Relaxed structures: P-6m2 NbN(10-10) on P21/m MoTe2(001)

13 cells of NbN(10-10) on 5 of MoTe2(001), with [1-21-6] along [100]; the film is strained by +3.9% and −3.2% in the plane and −0.4% along its normal. The learned potential PET-MAD placed the film on the substrate, for up to three pairs of terminations. DFT then relaxed up to 6 Å on each side of the interface, with the rest of the substrate held and the rest of the film rigid, and the same atoms of each slab alone.

The interface (20 Mo, 65 N, 65 Nb and 40 Te atoms), relaxed in r2SCAN+rVV10:
190
Lattice="0 6.3308 0 -17.4863 0 0 0 0 38.4" pbc="T T F"
Te -16.607 5.041 6.928
Te -13.11 5.041 6.928
Te -9.613 5.041 6.928
Te -6.115 5.041 6.928
Te -2.618 5.041 6.928
Te -14.861 1.897 7.499
Te -11.364 1.897 7.499
Te -7.867 1.897 7.499
Te -4.369 1.897 7.499
Te -0.872 1.897 7.499
Mo -14.86 4.376 8.879
Mo -11.363 4.376 8.879
Mo -7.865 4.376 8.879
Mo -4.368 4.376 8.879
Mo -0.871 4.376 8.879
Mo -16.612 0.332 9.079
Mo -13.115 0.332 9.079
Mo -9.618 0.332 9.079
Mo -6.121 0.332 9.079
Mo -2.623 0.332 9.079
Te -16.611 2.803 10.428
Te -13.113 2.803 10.428
Te -9.616 2.803 10.428
Te -6.119 2.803 10.428
Te -2.622 2.803 10.428
Te -14.863 5.999 11.028
Te -11.366 5.999 11.028
Te -7.869 5.999 11.028
Te -4.372 5.999 11.028
Te -0.874 5.999 11.028
Te -14.881 2.331 13.844
Te -11.37 2.35 13.842
Te -4.374 2.341 13.842
Te -7.884 2.333 13.852
Te -0.89 2.345 13.851
Te -16.621 5.442 14.46
Te -13.131 5.45 14.451
Te -9.619 5.439 14.464
Te -6.131 5.448 14.454
Te -2.633 5.437 14.455
Mo -16.626 2.964 15.797
Mo -13.131 2.966 15.78
Mo -9.63 2.962 15.809
Mo -6.125 2.965 15.782
Mo -2.641 2.963 15.807
Mo -14.874 0.681 15.986
Mo -11.379 0.675 15.961
Mo -7.864 0.677 15.99
Mo -4.377 0.676 15.972
Mo -0.887 0.671 15.975
Te -14.875 4.517 17.368
Te -11.385 4.535 17.367
Te -7.87 4.52 17.365
Te -4.391 4.524 17.375
Te -0.882 4.531 17.37
Te -16.628 1.306 17.924
Te -13.112 1.329 17.912
Te -9.639 1.265 17.921
Te -6.112 1.342 17.921
Te -2.636 1.269 17.921
N -11.931 0.301 20.788
N -1.171 0.794 20.791
N -7.902 1.283 20.787
N -14.632 1.769 20.789
N -3.873 2.258 20.787
N -10.6 2.744 20.785
N -17.323 3.232 20.786
N -6.559 3.719 20.784
N -13.283 4.204 20.783
N -2.519 4.691 20.781
N -9.243 5.174 20.779
N -15.969 5.659 20.782
N -5.207 6.145 20.783
Nb -3.203 0.306 21.368
Nb -9.928 0.794 21.358
Nb -16.651 1.284 21.356
Nb -5.888 1.774 21.358
Nb -12.611 2.26 21.367
Nb -1.848 2.746 21.376
Nb -8.576 3.231 21.371
Nb -15.304 3.718 21.362
Nb -4.543 4.205 21.352
Nb -11.269 4.691 21.353
Nb -0.508 5.178 21.362
Nb -7.235 5.664 21.37
Nb -13.962 6.149 21.375
N -17.319 0.064 23.118
N -6.558 0.55 23.119
N -13.283 1.037 23.122
N -2.523 1.525 23.123
N -9.248 2.012 23.119
N -15.974 2.499 23.118
N -5.214 2.986 23.116
N -11.939 3.471 23.117
N -1.179 3.96 23.121
N -7.904 4.446 23.121
N -14.629 4.934 23.12
N -3.868 5.422 23.116
N -10.593 5.908 23.114
Nb -8.575 0.064 23.937
Nb -15.301 0.551 23.938
Nb -4.54 1.038 23.938
Nb -11.265 1.524 23.938
Nb -0.504 2.011 23.939
Nb -7.23 2.498 23.938
Nb -13.956 2.985 23.938
Nb -3.196 3.473 23.938
Nb -9.921 3.959 23.937
Nb -16.646 4.446 23.938
Nb -5.885 4.933 23.937
Nb -12.61 5.42 23.937
Nb -1.85 5.907 23.938
N -11.937 0.306 25.645
N -1.176 0.793 25.645
N -7.902 1.28 25.645
N -14.627 1.767 25.645
N -3.866 2.254 25.645
N -10.592 2.741 25.645
N -17.317 3.228 25.645
N -6.556 3.715 25.645
N -13.282 4.202 25.645
N -2.521 4.689 25.645
N -9.247 5.176 25.645
N -15.972 5.663 25.645
N -5.211 6.15 25.645
Nb -3.198 0.307 26.481
Nb -9.923 0.794 26.481
Nb -16.649 1.281 26.481
Nb -5.888 1.768 26.481
Nb -12.614 2.255 26.481
Nb -1.853 2.742 26.481
Nb -8.578 3.229 26.481
Nb -15.304 3.716 26.481
Nb -4.543 4.203 26.481
Nb -11.268 4.69 26.481
Nb -0.508 5.177 26.481
Nb -7.233 5.664 26.481
Nb -13.959 6.151 26.481
N -17.321 0.064 28.189
N -6.56 0.551 28.189
N -13.285 1.038 28.189
N -2.525 1.525 28.189
N -9.25 2.012 28.189
N -15.976 2.499 28.189
N -5.215 2.986 28.189
N -11.94 3.473 28.189
N -1.18 3.96 28.189
N -7.905 4.447 28.189
N -14.631 4.934 28.189
N -3.87 5.421 28.189
N -10.595 5.908 28.189
Nb -8.578 0.063 29.035
Nb -15.304 0.55 29.035
Nb -4.543 1.037 29.035
Nb -11.269 1.524 29.035
Nb -0.508 2.011 29.035
Nb -7.233 2.498 29.035
Nb -13.959 2.985 29.035
Nb -3.198 3.472 29.035
Nb -9.924 3.959 29.035
Nb -16.649 4.446 29.035
Nb -5.888 4.933 29.035
Nb -12.614 5.42 29.035
Nb -1.853 5.907 29.035
N -11.94 0.306 30.739
N -1.179 0.793 30.739
N -7.905 1.28 30.739
N -14.63 1.767 30.739
N -3.869 2.254 30.739
N -10.595 2.74 30.739
N -17.32 3.228 30.739
N -6.559 3.715 30.739
N -13.285 4.202 30.739
N -2.524 4.689 30.739
N -9.25 5.176 30.739
N -15.975 5.662 30.739
N -5.214 6.149 30.739
Nb -3.196 0.31 31.537
Nb -9.922 0.797 31.537
Nb -16.647 1.284 31.537
Nb -5.887 1.771 31.537
Nb -12.612 2.258 31.537
Nb -1.851 2.745 31.537
Nb -8.577 3.232 31.537
Nb -15.302 3.719 31.537
Nb -4.542 4.206 31.537
Nb -11.267 4.693 31.537
Nb -0.506 5.18 31.537
Nb -7.232 5.667 31.537
Nb -13.957 6.154 31.537

The strained slab of P-6m2 NbN(10-10) alone (65 N and 65 Nb atoms), relaxed in r2SCAN+rVV10:
130
Lattice="0 6.3308 0 -17.4863 0 0 0 0 24" pbc="T T F"
N -11.948 0.307 6.647
N -1.187 0.794 6.647
N -7.913 1.281 6.647
N -14.638 1.768 6.647
N -3.878 2.255 6.647
N -10.603 2.742 6.647
N -17.329 3.229 6.647
N -6.568 3.716 6.647
N -13.293 4.203 6.647
N -2.532 4.69 6.647
N -9.258 5.177 6.647
N -15.983 5.664 6.647
N -5.223 6.151 6.647
Nb -3.206 0.308 7.225
Nb -9.931 0.795 7.225
Nb -16.657 1.282 7.225
Nb -5.896 1.769 7.225
Nb -12.621 2.256 7.225
Nb -1.861 2.742 7.225
Nb -8.586 3.229 7.225
Nb -15.311 3.716 7.225
Nb -4.551 4.203 7.225
Nb -11.276 4.69 7.225
Nb -0.515 5.177 7.225
Nb -7.241 5.664 7.225
Nb -13.966 6.151 7.225
N -17.329 0.064 8.986
N -6.568 0.551 8.986
N -13.293 1.038 8.986
N -2.533 1.525 8.986
N -9.258 2.012 8.986
N -15.984 2.499 8.986
N -5.223 2.986 8.986
N -11.948 3.473 8.986
N -1.188 3.96 8.986
N -7.913 4.447 8.986
N -14.639 4.934 8.986
N -3.878 5.421 8.986
N -10.603 5.908 8.986
Nb -8.585 0.064 9.806
Nb -15.311 0.551 9.806
Nb -4.55 1.038 9.806
Nb -11.276 1.525 9.806
Nb -0.515 2.012 9.806
Nb -7.24 2.499 9.806
Nb -13.966 2.986 9.806
Nb -3.205 3.473 9.806
Nb -9.931 3.96 9.806
Nb -16.656 4.447 9.806
Nb -5.895 4.934 9.806
Nb -12.621 5.42 9.806
Nb -1.86 5.908 9.806
N -11.947 0.307 11.515
N -1.186 0.794 11.515
N -7.912 1.281 11.515
N -14.637 1.768 11.515
N -3.876 2.255 11.515
N -10.602 2.742 11.515
N -17.327 3.229 11.515
N -6.567 3.716 11.515
N -13.292 4.203 11.515
N -2.531 4.69 11.515
N -9.257 5.177 11.515
N -15.982 5.664 11.515
N -5.221 6.151 11.515
Nb -3.208 0.307 12.351
Nb -9.933 0.794 12.351
Nb -16.659 1.281 12.351
Nb -5.898 1.768 12.351
Nb -12.624 2.255 12.351
Nb -1.863 2.742 12.351
Nb -8.588 3.229 12.351
Nb -15.314 3.716 12.351
Nb -4.553 4.203 12.351
Nb -11.279 4.69 12.351
Nb -0.518 5.177 12.351
Nb -7.243 5.664 12.351
Nb -13.969 6.151 12.351
N -17.331 0.065 14.059
N -6.57 0.551 14.059
N -13.296 1.038 14.059
N -2.535 1.526 14.059
N -9.26 2.012 14.059
N -15.986 2.499 14.059
N -5.225 2.986 14.059
N -11.95 3.473 14.059
N -1.19 3.96 14.059
N -7.915 4.447 14.059
N -14.641 4.934 14.059
N -3.88 5.421 14.059
N -10.605 5.908 14.059
Nb -8.589 0.064 14.905
Nb -15.314 0.551 14.905
Nb -4.553 1.038 14.905
Nb -11.279 1.525 14.905
Nb -0.518 2.012 14.905
Nb -7.244 2.499 14.905
Nb -13.969 2.986 14.905
Nb -3.208 3.473 14.905
Nb -9.934 3.96 14.905
Nb -16.659 4.447 14.905
Nb -5.898 4.934 14.905
Nb -12.624 5.421 14.905
Nb -1.863 5.908 14.905
N -11.95 0.306 16.609
N -1.189 0.793 16.609
N -7.915 1.28 16.609
N -14.64 1.767 16.609
N -3.879 2.254 16.609
N -10.605 2.741 16.609
N -17.33 3.228 16.609
N -6.57 3.715 16.609
N -13.295 4.202 16.609
N -2.534 4.689 16.609
N -9.26 5.176 16.609
N -15.985 5.663 16.609
N -5.224 6.15 16.609
Nb -3.207 0.311 17.407
Nb -9.932 0.798 17.407
Nb -16.657 1.285 17.407
Nb -5.897 1.772 17.407
Nb -12.622 2.259 17.407
Nb -1.861 2.746 17.407
Nb -8.587 3.233 17.407
Nb -15.312 3.72 17.407
Nb -4.552 4.207 17.407
Nb -11.277 4.694 17.407
Nb -0.516 5.181 17.407
Nb -7.242 5.668 17.407
Nb -13.967 6.155 17.407

The interface (20 Mo, 65 N, 65 Nb and 40 Te atoms), relaxed in r2SCAN+rVV10:
190
Lattice="0 6.3308 0 -17.4863 0 0 0 0 38.4" pbc="T T F"
Te -14.863 3.628 6.929
Te -11.366 3.628 6.929
Te -7.869 3.628 6.929
Te -4.371 3.628 6.929
Te -0.874 3.628 6.929
Te -16.612 0.441 7.502
Te -13.115 0.441 7.502
Te -9.618 0.441 7.502
Te -6.12 0.441 7.502
Te -2.623 0.441 7.502
Mo -16.611 4.297 8.878
Mo -13.113 4.297 8.878
Mo -9.616 4.297 8.878
Mo -6.119 4.297 8.878
Mo -2.622 4.297 8.878
Mo -14.866 2.01 9.081
Mo -11.368 2.01 9.081
Mo -7.871 2.01 9.081
Mo -4.374 2.01 9.081
Mo -0.877 2.01 9.081
Te -14.87 5.863 10.428
Te -11.373 5.863 10.428
Te -7.876 5.863 10.428
Te -4.378 5.863 10.428
Te -0.881 5.863 10.428
Te -16.612 2.672 11.031
Te -13.115 2.672 11.031
Te -9.617 2.672 11.031
Te -6.12 2.672 11.031
Te -2.623 2.672 11.031
Te -16.637 6.213 13.963
Te -13.131 6.229 13.967
Te -9.639 6.215 13.968
Te -6.141 6.222 13.961
Te -2.634 6.225 13.972
Te -14.88 3.1 14.569
Te -11.394 3.108 14.578
Te -7.889 3.106 14.573
Te -4.387 3.103 14.574
Te -0.896 3.112 14.576
Mo -14.883 5.583 15.906
Mo -11.389 5.586 15.921
Mo -7.883 5.586 15.915
Mo -4.391 5.585 15.907
Mo -0.887 5.587 15.93
Mo -16.632 1.544 16.098
Mo -13.145 1.541 16.119
Mo -9.648 1.547 16.101
Mo -6.139 1.542 16.103
Mo -2.639 1.546 16.116
Te -16.625 4.021 17.498
Te -13.137 4.034 17.496
Te -9.639 4.021 17.492
Te -6.134 4.029 17.493
Te -2.648 4.03 17.493
Te -14.899 0.883 18.048
Te -7.893 0.926 18.042
Te -4.399 0.886 18.049
Te -11.385 0.918 18.055
Te -0.884 0.945 18.056
N -6.618 0.046 20.996
N -13.346 0.535 20.994
N -2.589 1.021 20.993
N -9.318 1.511 20.994
N -16.044 2.001 20.992
N -5.284 2.488 20.99
N -12.008 2.974 20.99
N -1.246 3.459 20.99
N -7.97 3.944 20.991
N -14.694 4.431 20.992
N -3.931 4.916 20.993
N -10.654 5.403 20.994
N -17.378 5.89 20.995
Nb -15.367 0.044 21.576
Nb -4.604 0.532 21.569
Nb -11.328 1.021 21.568
Nb -0.566 1.511 21.571
Nb -7.291 1.998 21.579
Nb -14.018 2.485 21.582
Nb -3.258 2.971 21.576
Nb -9.984 3.457 21.568
Nb -16.709 3.944 21.565
Nb -5.948 4.43 21.567
Nb -12.675 4.917 21.573
Nb -1.916 5.403 21.58
Nb -8.643 5.889 21.582
N -1.243 0.292 23.333
N -7.968 0.779 23.335
N -14.694 1.266 23.335
N -3.933 1.754 23.332
N -10.659 2.241 23.33
N -17.385 2.727 23.329
N -6.623 3.214 23.331
N -13.349 3.701 23.333
N -2.588 4.188 23.334
N -9.313 4.676 23.333
N -16.038 5.163 23.331
N -5.277 5.649 23.33
N -12.003 6.136 23.331
Nb -9.987 0.293 24.151
Nb -16.712 0.78 24.151
Nb -5.951 1.266 24.151
Nb -12.676 1.753 24.151
Nb -1.916 2.24 24.15
Nb -8.642 2.728 24.151
Nb -15.368 3.215 24.151
Nb -4.606 3.701 24.15
Nb -11.331 4.189 24.15
Nb -0.57 4.675 24.15
Nb -7.296 5.162 24.151
Nb -14.021 5.65 24.151
Nb -3.261 6.137 24.151
N -6.623 0.049 25.859
N -13.348 0.536 25.859
N -2.587 1.023 25.859
N -9.313 1.51 25.859
N -16.038 1.997 25.859
N -5.278 2.484 25.859
N -12.003 2.971 25.859
N -1.242 3.458 25.859
N -7.968 3.945 25.859
N -14.693 4.432 25.859
N -3.933 4.919 25.859
N -10.658 5.406 25.859
N -17.384 5.893 25.859
Nb -15.37 0.05 26.694
Nb -4.609 0.537 26.694
Nb -11.335 1.024 26.694
Nb -0.574 1.511 26.694
Nb -7.3 1.998 26.694
Nb -14.025 2.485 26.694
Nb -3.264 2.972 26.694
Nb -9.99 3.459 26.694
Nb -16.715 3.946 26.694
Nb -5.954 4.433 26.694
Nb -12.68 4.92 26.694
Nb -1.919 5.407 26.694
Nb -8.645 5.894 26.694
N -1.246 0.294 28.402
N -7.971 0.781 28.402
N -14.697 1.268 28.402
N -3.936 1.755 28.402
N -10.662 2.242 28.402
N -17.387 2.729 28.402
N -6.626 3.216 28.402
N -13.352 3.703 28.402
N -2.591 4.19 28.402
N -9.316 4.677 28.402
N -16.042 5.164 28.402
N -5.281 5.651 28.402
N -12.007 6.138 28.402
Nb -9.99 0.293 29.248
Nb -16.715 0.78 29.248
Nb -5.954 1.267 29.248
Nb -12.68 1.754 29.248
Nb -1.919 2.241 29.248
Nb -8.645 2.728 29.248
Nb -15.37 3.215 29.248
Nb -4.609 3.702 29.248
Nb -11.335 4.189 29.248
Nb -0.574 4.676 29.248
Nb -7.3 5.163 29.248
Nb -14.025 5.65 29.248
Nb -3.264 6.137 29.248
N -6.626 0.049 30.952
N -13.351 0.535 30.952
N -2.591 1.022 30.952
N -9.316 1.509 30.952
N -16.041 1.996 30.952
N -5.281 2.483 30.952
N -12.006 2.97 30.952
N -1.245 3.457 30.952
N -7.971 3.944 30.952
N -14.696 4.431 30.952
N -3.936 4.918 30.952
N -10.661 5.405 30.952
N -17.387 5.892 30.952
Nb -15.368 0.053 31.75
Nb -4.608 0.54 31.75
Nb -11.333 1.027 31.75
Nb -0.572 1.514 31.75
Nb -7.298 2.001 31.75
Nb -14.023 2.488 31.75
Nb -3.263 2.975 31.75
Nb -9.988 3.462 31.75
Nb -16.714 3.949 31.75
Nb -5.953 4.436 31.75
Nb -12.678 4.923 31.75
Nb -1.917 5.41 31.75
Nb -8.643 5.897 31.75
